Relaxed structures from a DFT study of CoH(PF3) adsorbed on Co/Si-terminated CoSi(100)

They can include metastable forms and reference structures, such as a clean host or a free molecule. Learned potentials proposed many of the starting structures, and made any amorphous part.

A slab (Co49F3HPSi48), relaxed in rev-vdW-DF2 with the first 48 atoms held:
102
Lattice="12.4992 0 0 -3.1248 9.3744 0 0 0 25" pbc="T T F"
Co 0 2.219 6
Co 6.25 2.219 6
Co 3.125 5.344 6
Co 9.374 5.344 6
Co 0 8.469 6
Co 6.25 8.469 6
Si 0.983 0 6.055
Si 7.232 0 6.055
Si 4.107 3.125 6.055
Si 10.357 3.125 6.055
Si 0.983 6.25 6.055
Si 7.232 6.25 6.055
Si 4.687 0.58 6.874
Si 10.937 0.58 6.874
Co 2.468 1.562 6.929
Co 8.718 1.562 6.929
Si 1.562 3.704 6.874
Si 7.812 3.704 6.874
Co -0.657 4.687 6.929
Co 5.593 4.687 6.929
Si -1.562 6.829 6.874
Si 4.687 6.829 6.874
Co 2.468 7.812 6.929
Co 8.718 7.812 6.929
Co 4.687 2.468 8.21
Co 10.937 2.468 8.21
Co 1.562 5.593 8.21
Co 7.812 5.593 8.21
Co -1.562 8.718 8.21
Co 4.687 8.718 8.21
Si 0.58 1.562 8.264
Si 6.829 1.562 8.264
Si 3.704 4.687 8.264
Si 9.954 4.687 8.264
Si 0.58 7.812 8.264
Si 6.829 7.812 8.264
Co 5.344 0 9.139
Co 11.594 0 9.139
Si 3.125 0.983 9.084
Si 9.374 0.983 9.084
Co 2.219 3.125 9.139
Co 8.469 3.125 9.139
Si 0 4.107 9.084
Si 6.25 4.107 9.084
Co -0.906 6.25 9.139
Co 5.344 6.25 9.139
Si 3.125 7.232 9.084
Si 9.374 7.232 9.084
Co 0.007 2.232 10.43
Co 6.255 2.211 10.431
Co 3.151 5.336 10.411
Co 9.38 5.336 10.42
Co 0.023 8.468 10.424
Co 6.267 8.465 10.428
Si 0.985 0.019 10.477
Si 7.237 0 10.487
Si 4.109 3.115 10.496
Si 10.355 3.131 10.507
Si 0.994 6.235 10.463
Si 7.235 6.243 10.501
Si 10.944 0.576 11.304
Co 2.481 1.548 11.328
Co 8.727 1.533 11.315
Si 1.566 3.694 11.302
Si 7.817 3.691 11.306
Co -0.657 4.694 11.346
Co 5.614 4.654 11.311
Si -1.567 6.814 11.294
Si 4.704 6.815 11.302
Co 2.507 7.788 11.292
Co 8.727 7.789 11.309
Si 4.682 0.563 11.351
Co 4.712 2.484 12.626
Co 10.984 2.491 12.627
Co 1.624 5.603 12.569
Co 7.877 5.61 12.63
Co -1.539 8.706 12.56
Co 4.737 8.736 12.611
Si 0.648 7.734 12.671
Si 6.824 1.515 12.839
Si 0.614 1.561 12.842
Si 3.741 4.676 12.844
Si 6.863 7.798 12.85
Si 10 4.67 12.891
Co 2.187 3.127 13.42
Co 8.451 3.062 13.404
Co 5.351 6.195 13.404
Co 8.471 9.326 13.411
Si 9.473 0.939 13.467
Si 0.082 4.115 13.505
Si 6.34 4.056 13.469
Co -0.894 6.233 13.493
Si 3.238 7.178 13.472
Si 9.469 7.214 13.47
Co 2.195 9.281 13.493
Si 3.157 1.05 13.602
Co -0.115 8.432 14.614
H -0.583 6.877 14.983
P 1.103 8.521 16.256
F 5.41 0.214 16.355
F 1.963 7.254 16.666
F 0.473 8.81 17.682

A slab (Co49F3HPSi48), relaxed in rev-vdW-DF2 with the first 48 atoms held:
102
Lattice="12.4992 0 0 -3.1248 9.3744 0 0 0 25" pbc="T T F"
Co 0 2.219 6
Co 6.25 2.219 6
Co 3.125 5.344 6
Co 9.374 5.344 6
Co 0 8.469 6
Co 6.25 8.469 6
Si 0.983 0 6.055
Si 7.232 0 6.055
Si 4.107 3.125 6.055
Si 10.357 3.125 6.055
Si 0.983 6.25 6.055
Si 7.232 6.25 6.055
Si 4.687 0.58 6.874
Si 10.937 0.58 6.874
Co 2.468 1.562 6.929
Co 8.718 1.562 6.929
Si 1.562 3.704 6.874
Si 7.812 3.704 6.874
Co -0.657 4.687 6.929
Co 5.593 4.687 6.929
Si -1.562 6.829 6.874
Si 4.687 6.829 6.874
Co 2.468 7.812 6.929
Co 8.718 7.812 6.929
Co 4.687 2.468 8.21
Co 10.937 2.468 8.21
Co 1.562 5.593 8.21
Co 7.812 5.593 8.21
Co -1.562 8.718 8.21
Co 4.687 8.718 8.21
Si 0.58 1.562 8.264
Si 6.829 1.562 8.264
Si 3.704 4.687 8.264
Si 9.954 4.687 8.264
Si 0.58 7.812 8.264
Si 6.829 7.812 8.264
Co 5.344 0 9.139
Co 11.594 0 9.139
Si 3.125 0.983 9.084
Si 9.374 0.983 9.084
Co 2.219 3.125 9.139
Co 8.469 3.125 9.139
Si 0 4.107 9.084
Si 6.25 4.107 9.084
Co -0.906 6.25 9.139
Co 5.344 6.25 9.139
Si 3.125 7.232 9.084
Si 9.374 7.232 9.084
Co 0.006 2.212 10.42
Co 6.275 2.212 10.411
Co 3.147 5.343 10.424
Co 9.392 5.34 10.428
Co 0.007 8.482 10.43
Co 6.255 8.46 10.431
Si 0.98 0.006 10.507
Si 4.119 3.11 10.463
Si 10.36 3.118 10.501
Si 7.237 6.25 10.487
Si 0.985 6.268 10.477
Si 4.109 9.365 10.496
Si 4.69 0.569 11.302
Si 10.942 0.567 11.306
Co 8.739 1.529 11.311
Co 2.468 1.569 11.346
Si 1.558 3.689 11.294
Si 7.829 3.691 11.302
Co -0.647 4.664 11.309
Co 5.632 4.663 11.292
Si -1.556 6.826 11.303
Co 2.481 7.797 11.328
Co 8.727 7.783 11.315
Si 4.682 6.812 11.351
Co 4.749 2.478 12.569
Co 11.001 2.485 12.63
Co 1.586 5.581 12.56
Co 7.862 5.611 12.611
Co -1.516 8.74 12.627
Co 4.712 8.733 12.626
Si 3.773 4.609 12.671
Si 6.866 1.551 12.844
Si 9.987 4.673 12.85
Si 0.614 7.811 12.842
Si 6.823 7.764 12.839
Si 0.626 1.546 12.891
Co 5.312 0.003 13.42
Co 8.476 3.07 13.404
Co -0.904 6.201 13.411
Co 8.451 9.311 13.404
Si 9.465 0.931 13.469
Si 3.207 0.99 13.505
Co 2.231 3.108 13.493
Si 0.095 4.089 13.47
Si 6.363 4.053 13.472
Co 5.319 6.156 13.493
Si 9.473 7.189 13.466
Si 3.157 7.299 13.602
Co 3.009 5.307 14.614
H 2.543 3.752 14.983
P 4.226 5.401 16.257
F 5.412 6.465 16.348
F 5.082 4.134 16.676
F 3.596 5.704 17.68

A slab (Co49F3HPSi48), relaxed in rev-vdW-DF2 with the first 48 atoms held:
102
Lattice="12.4992 0 0 -3.1248 9.3744 0 0 0 25" pbc="T T F"
Co 0 2.219 6
Co 6.25 2.219 6
Co 3.125 5.344 6
Co 9.374 5.344 6
Co 0 8.469 6
Co 6.25 8.469 6
Si 0.983 0 6.055
Si 7.232 0 6.055
Si 4.107 3.125 6.055
Si 10.357 3.125 6.055
Si 0.983 6.25 6.055
Si 7.232 6.25 6.055
Si 4.687 0.58 6.874
Si 10.937 0.58 6.874
Co 2.468 1.562 6.929
Co 8.718 1.562 6.929
Si 1.562 3.704 6.874
Si 7.812 3.704 6.874
Co -0.657 4.687 6.929
Co 5.593 4.687 6.929
Si -1.562 6.829 6.874
Si 4.687 6.829 6.874
Co 2.468 7.812 6.929
Co 8.718 7.812 6.929
Co 4.687 2.468 8.21
Co 10.937 2.468 8.21
Co 1.562 5.593 8.21
Co 7.812 5.593 8.21
Co -1.562 8.718 8.21
Co 4.687 8.718 8.21
Si 0.58 1.562 8.264
Si 6.829 1.562 8.264
Si 3.704 4.687 8.264
Si 9.954 4.687 8.264
Si 0.58 7.812 8.264
Si 6.829 7.812 8.264
Co 5.344 0 9.139
Co 11.594 0 9.139
Si 3.125 0.983 9.084
Si 9.374 0.983 9.084
Co 2.219 3.125 9.139
Co 8.469 3.125 9.139
Si 0 4.107 9.084
Si 6.25 4.107 9.084
Co -0.906 6.25 9.139
Co 5.344 6.25 9.139
Si 3.125 7.232 9.084
Si 9.374 7.232 9.084
Co 0.028 2.218 10.414
Co 6.256 2.213 10.419
Co 3.138 5.336 10.428
Co 9.386 5.344 10.422
Co 0.015 8.457 10.427
Co 6.258 8.475 10.43
Si 7.232 0.002 10.506
Si 4.109 3.119 10.5
Si 10.367 3.127 10.475
Si 0.984 6.235 10.503
Si 7.228 6.261 10.473
Si -2.134 9.371 10.486
Si 4.703 0.562 11.303
Si 10.945 0.565 11.302
Co 2.502 1.527 11.308
Co 8.724 1.555 11.34
Si 1.568 3.686 11.315
Si 7.812 3.686 11.313
Co -0.628 4.665 11.326
Co 5.609 4.656 11.316
Si -1.542 6.824 11.316
Si 4.694 6.818 11.306
Co 2.482 7.773 11.317
Co 8.731 7.804 11.294
Co 4.76 2.48 12.624
Co 11.015 2.471 12.551
Co 1.6 5.589 12.632
Co 7.825 5.64 12.57
Co -1.525 8.738 12.61
Co 4.734 8.736 12.627
Si 9.918 4.747 12.704
Si 0.623 1.547 12.815
Si 3.737 4.663 12.847
Si 0.586 7.754 12.845
Si 6.879 1.545 12.88
Si 6.861 7.811 12.852
Co 2.245 3.051 13.407
Co 5.347 6.19 13.408
Co 2.212 9.305 13.401
Co 8.458 9.343 13.43
Si 3.233 0.922 13.458
Si 9.498 0.974 13.498
Co 8.523 3.06 13.478
Si 6.375 4.07 13.476
Co -0.979 6.19 13.486
Si 3.222 7.174 13.466
Si 9.422 7.231 13.476
Si 0.142 4.024 13.589
Co 10.647 3.89 14.611
H 9.093 3.406 14.984
P -1.673 5.086 16.261
F -0.545 6.204 16.388
F 9.605 5.999 16.698
F -1.413 4.401 17.668

A slab (Co49F3HPSi48), relaxed in rev-vdW-DF2 with the first 48 atoms held:
102
Lattice="12.4992 0 0 -3.1248 9.3744 0 0 0 25" pbc="T T F"
Co 0 2.219 6
Co 6.25 2.219 6
Co 3.125 5.344 6
Co 9.374 5.344 6
Co 0 8.469 6
Co 6.25 8.469 6
Si 0.983 0 6.055
Si 7.232 0 6.055
Si 4.107 3.125 6.055
Si 10.357 3.125 6.055
Si 0.983 6.25 6.055
Si 7.232 6.25 6.055
Si 4.687 0.58 6.874
Si 10.937 0.58 6.874
Co 2.468 1.562 6.929
Co 8.718 1.562 6.929
Si 1.562 3.704 6.874
Si 7.812 3.704 6.874
Co -0.657 4.687 6.929
Co 5.593 4.687 6.929
Si -1.562 6.829 6.874
Si 4.687 6.829 6.874
Co 2.468 7.812 6.929
Co 8.718 7.812 6.929
Co 4.687 2.468 8.21
Co 10.937 2.468 8.21
Co 1.562 5.593 8.21
Co 7.812 5.593 8.21
Co -1.562 8.718 8.21
Co 4.687 8.718 8.21
Si 0.58 1.562 8.264
Si 6.829 1.562 8.264
Si 3.704 4.687 8.264
Si 9.954 4.687 8.264
Si 0.58 7.812 8.264
Si 6.829 7.812 8.264
Co 5.344 0 9.139
Co 11.594 0 9.139
Si 3.125 0.983 9.084
Si 9.374 0.983 9.084
Co 2.219 3.125 9.139
Co 8.469 3.125 9.139
Si 0 4.107 9.084
Si 6.25 4.107 9.084
Co -0.906 6.25 9.139
Co 5.344 6.25 9.139
Si 3.125 7.232 9.084
Si 9.374 7.232 9.084
Co 0.008 2.221 10.431
Co 6.258 2.214 10.426
Co 3.145 5.337 10.416
Co 9.383 5.34 10.424
Co 0.021 8.469 10.425
Co 6.264 8.465 10.425
Si 0.986 0.01 10.495
Si 7.236 0.002 10.488
Si 4.109 3.116 10.491
Si 10.354 3.127 10.5
Si 0.994 6.232 10.469
Si 7.234 6.245 10.496
Si 4.696 0.566 11.339
Si 10.939 0.574 11.305
Co 2.483 1.547 11.327
Co 8.726 1.536 11.309
Si 1.561 3.695 11.302
Si 7.816 3.689 11.306
Co -0.651 4.677 11.319
Co 5.609 4.656 11.307
Si -1.567 6.815 11.302
Si 4.705 6.813 11.302
Co 2.508 7.79 11.295
Co 8.73 7.787 11.31
Co 4.714 2.479 12.61
Co 10.978 2.497 12.619
Co 1.615 5.604 12.591
Co 7.859 5.606 12.616
Co -1.537 8.72 12.595
Co 4.732 8.73 12.604
Si 0.622 7.735 12.658
Si 0.6 1.558 12.843
Si 3.74 4.666 12.841
Si 6.856 7.794 12.846
Si 6.835 1.511 12.867
Si 9.993 4.678 12.873
Co 2.182 3.123 13.422
Co 8.45 3.067 13.407
Co -0.911 6.246 13.447
Co 5.345 6.188 13.407
Co 8.453 9.327 13.408
Si 9.462 0.946 13.464
Si 6.337 4.05 13.465
Si 0.072 4.107 13.49
Si 3.234 7.167 13.477
Si 9.453 7.197 13.466
Co 2.228 9.244 13.498
Si 3.152 1.064 13.574
Co 0.249 8.566 14.674
H 1.717 9.071 15.102
F -2.506 9.138 16.221
P -1.024 8.564 16.324
F -1.385 7.221 17.088
F 2.53 0.039 17.591

A slab (Co49F3HPSi48), relaxed in rev-vdW-DF2 with the first 48 atoms held:
102
Lattice="12.4992 0 0 -3.1248 9.3744 0 0 0 25" pbc="T T F"
Co 0 2.219 6
Co 6.25 2.219 6
Co 3.125 5.344 6
Co 9.374 5.344 6
Co 0 8.469 6
Co 6.25 8.469 6
Si 0.983 0 6.055
Si 7.232 0 6.055
Si 4.107 3.125 6.055
Si 10.357 3.125 6.055
Si 0.983 6.25 6.055
Si 7.232 6.25 6.055
Si 4.687 0.58 6.874
Si 10.937 0.58 6.874
Co 2.468 1.562 6.929
Co 8.718 1.562 6.929
Si 1.562 3.704 6.874
Si 7.812 3.704 6.874
Co -0.657 4.687 6.929
Co 5.593 4.687 6.929
Si -1.562 6.829 6.874
Si 4.687 6.829 6.874
Co 2.468 7.812 6.929
Co 8.718 7.812 6.929
Co 4.687 2.468 8.21
Co 10.937 2.468 8.21
Co 1.562 5.593 8.21
Co 7.812 5.593 8.21
Co -1.562 8.718 8.21
Co 4.687 8.718 8.21
Si 0.58 1.562 8.264
Si 6.829 1.562 8.264
Si 3.704 4.687 8.264
Si 9.954 4.687 8.264
Si 0.58 7.812 8.264
Si 6.829 7.812 8.264
Co 5.344 0 9.139
Co 11.594 0 9.139
Si 3.125 0.983 9.084
Si 9.374 0.983 9.084
Co 2.219 3.125 9.139
Co 8.469 3.125 9.139
Si 0 4.107 9.084
Si 6.25 4.107 9.084
Co -0.906 6.25 9.139
Co 5.344 6.25 9.139
Si 3.125 7.232 9.084
Si 9.374 7.232 9.084
Co 0.012 2.22 10.423
Co 6.263 2.212 10.428
Co 3.139 5.332 10.428
Co 9.383 5.35 10.43
Co 0.028 8.468 10.414
Co 6.256 8.463 10.419
Si 0.992 0.003 10.476
Si 4.109 3.111 10.503
Si 10.353 3.136 10.473
Si 0.991 6.246 10.486
Si 7.232 6.251 10.506
Si 4.109 9.369 10.5
Si 4.692 0.561 11.315
Si 10.937 0.561 11.314
Co 2.496 1.541 11.326
Co 8.733 1.532 11.316
Si 1.582 3.699 11.316
Si 7.819 3.694 11.306
Co 5.607 4.649 11.317
Co -0.643 4.679 11.294
Si -1.554 6.815 11.302
Si 4.703 6.812 11.302
Co 2.502 7.777 11.307
Co 8.724 7.805 11.339
Co 4.725 2.465 12.632
Co 10.95 2.515 12.57
Co 1.599 5.614 12.61
Co 7.859 5.612 12.627
Co -1.484 8.721 12.552
Co 4.76 8.73 12.623
Si 0.543 1.622 12.707
Si 6.862 1.539 12.847
Si 3.711 4.63 12.844
Si 0.623 7.797 12.816
Si 9.986 4.687 12.853
Si 6.879 7.795 12.879
Co 8.472 3.066 13.408
Co -0.916 6.218 13.43
Co 5.336 6.18 13.401
Co 2.246 9.301 13.407
Si 9.5 0.945 13.476
Co 2.147 3.067 13.486
Si 6.347 4.05 13.466
Si 0.048 4.106 13.475
Si 3.233 7.172 13.457
Si 9.498 7.223 13.498
Co 8.521 9.309 13.478
Si 3.267 0.9 13.59
Co 1.272 0.764 14.612
H 12.218 0.279 14.984
P 1.436 1.962 16.262
F 2.554 3.09 16.394
F 0.205 2.866 16.688
F 1.691 1.282 17.672
